Relaxed surfaces of LaAlO3 (Imma)

Miller indices refer to the conventional cell with roughly a = 5.4 Å, b = 7.6 Å, c = 5.4 Å. A slab's termination, or an adsorbate's site, needn't be the most stable one. Unless it was free, the lattice is the bulk crystal's, which may come from another functional.

A (130) slab (20 Al, 20 La and 60 O atoms), relaxed in r2SCAN:
100
Lattice="5.3744 0 0 0 17.7733 0 0 0 27.057" pbc="T T F"
O 3.035 3.735 7.69
O 0.355 12.553 7.672
O 5.162 16.649 7.898
La 2.872 16.873 8.03
O 1.446 1.113 8.64
Al 2.725 2.323 8.588
Al 0.043 11.144 8.605
La 2.663 5.576 8.913
O 3.99 10.167 8.884
La 0.075 14.427 8.882
O 2.918 14.62 8.903
O 4.075 1.242 8.976
O 0.312 5.379 9.045
O 1.428 10.203 9.173
Al 0.089 0.013 9.414
Al 2.776 8.989 9.63
O 3.987 7.601 9.876
O 1.433 16.568 10.006
La 5.357 3.294 10.127
O 1.434 7.731 10.146
La 2.728 12.113 10.13
O 2.467 3.153 10.179
O 5.179 12.101 10.165
O 4.052 16.687 10.279
Al 0.023 6.489 10.505
Al 2.737 15.336 10.678
O 4.006 5.188 11.079
O 1.382 14.072 11.084
O 0.259 0.881 11.164
La 0.067 9.607 11.248
La 2.721 0.781 11.328
O 2.945 9.674 11.315
O 1.356 5.302 11.424
O 4.076 14.194 11.357
Al 0.044 12.915 11.833
Al 2.699 4.037 11.858
O 1.409 11.65 12.224
O 4.08 2.786 12.279
La 2.716 7.217 12.306
O 5.205 7.324 12.307
La 0.04 16.163 12.338
O 2.521 16.117 12.398
O 4.071 11.787 12.539
O 1.371 2.899 12.581
Al 0.042 1.622 12.956
Al 2.738 10.514 12.976
O 4.092 0.317 13.346
O 1.389 9.243 13.449
La 0.037 4.844 13.529
O 2.944 4.844 13.529
O 0.26 13.731 13.529
La 2.743 13.731 13.529
O 1.389 0.444 13.608
O 4.092 9.37 13.711
Al 0.042 8.066 14.102
Al 2.738 16.947 14.081
O 1.371 6.789 14.476
O 4.071 15.674 14.518
La 0.04 11.298 14.719
O 2.521 11.344 14.659
O 5.205 2.364 14.75
La 2.716 2.471 14.751
O 4.08 6.901 14.778
O 1.409 15.811 14.833
Al 2.699 5.651 15.199
Al 0.044 14.546 15.224
O 1.356 4.386 15.633
O 2.945 0.013 15.742
La 2.721 8.907 15.729
O 4.076 13.267 15.7
La 0.067 0.08 15.809
O 0.259 8.806 15.893
O 4.006 4.5 15.978
O 1.382 13.389 15.973
Al 2.737 12.125 16.379
Al 0.023 3.199 16.552
O 4.052 10.774 16.778
O 1.434 1.957 16.911
La 5.357 6.393 16.93
O 2.467 6.535 16.878
La 2.728 15.348 16.927
O 5.179 15.36 16.892
O 1.433 10.893 17.051
O 3.987 2.087 17.181
Al 2.776 0.698 17.427
Al 0.089 9.675 17.643
O 1.428 17.258 17.884
O 0.312 4.309 18.013
La 2.663 4.112 18.144
O 4.075 8.445 18.081
O 2.918 12.841 18.154
La 0.075 13.034 18.175
O 3.99 17.294 18.173
O 1.446 8.575 18.417
Al 2.725 7.365 18.469
Al 0.043 16.317 18.452
La 2.872 10.588 19.027
O 5.162 10.812 19.159
O 3.035 5.952 19.367
O 0.355 14.908 19.385
